Tetragonal Rb2CuCl3 from first principles

This crystal was built from Na2AgCl3 (I4/mmm; itself a constructed crystal) by replacing Ag by Cu, then replacing Na by Rb.

Method
The geometry is from HSE06 (VASP, 520 eV cutoff) under symmetry constraints. Values from r2SCAN (VASP) and the machine-learned potential MACE-MPA-0 follow a separate relaxation.

Computing times, on virtual CPUs of a shared Intel Xeon server
Method | k-points | One run
HSE06 (VASP) | 4×4×4 | not given
r2SCAN (VASP) | 6×6×6 | not given
SCAN (GPAW) | 6×6×6 | 5.7 min on 8 CPUs
TASK (GPAW) | 6×6×6 | 8.2 min on 2 CPUs
HSEsol (VASP) | 4×4×4 | not given
MACE-MPA-0 | n/a | under 1 s on 1 CPU
One run is the wall time to compute the 6-atom cell from scratch, at fixed geometry with those k-points, plus any analysis of its bands, orbitals and charges, which differs between methods. Semilocal runs correct the energies, forces and stresses of HSE06 (VASP) and HSEsol (VASP) for a coarse k-mesh, and a single run's time leaves them out.

A machine-learned potential finds that this structure, once disturbed, distorts and gains at least 137 meV per atom. The HSE06 k-mesh is coarse, which can put its gap about 0.05 eV off.

Structure
data_Rb2CuCl3
_symmetry_space_group_name_H-M 'I4/mmm'
_symmetry_Int_Tables_number 139
_cell_length_a 4.695
_cell_length_b 4.695
_cell_length_c 17.208
_cell_angle_alpha 90
_cell_angle_beta 90
_cell_angle_gamma 90
loop_
_atom_site_label
_atom_site_fract_x
_atom_site_fract_y
_atom_site_fract_z
Rb1 0 0 0.3331
Cl1 0 0 0.5
Cl2 0 0 0.1327
Cu1 0 0 0

Stability
At 0 K, PBEsol in the program VASP finds it unstable, with imaginary vibration at the zone centre (down to 98i cm⁻¹).

Properties
Band gap (eV): HSE06 gives 3.13, r2SCAN gives 1.81
Formation energy (eV/atom): HSE06 gives −1.424, r2SCAN gives −1.488, MACE-MPA-0 gives −1.370
Volume per atom (Å³): HSE06 gives 31.61, r2SCAN gives 30.06, MACE-MPA-0 gives 31.92
Bulk modulus (GPa): MACE-MPA-0 gives 13

In HSE06 the gap is indirect; the valence edge is mainly Cu d; the conduction edge is mainly Cl s, Cu s and Rb s. Local-orbital LDA in the program GPAW disagrees on the band gap, giving 0.73 eV.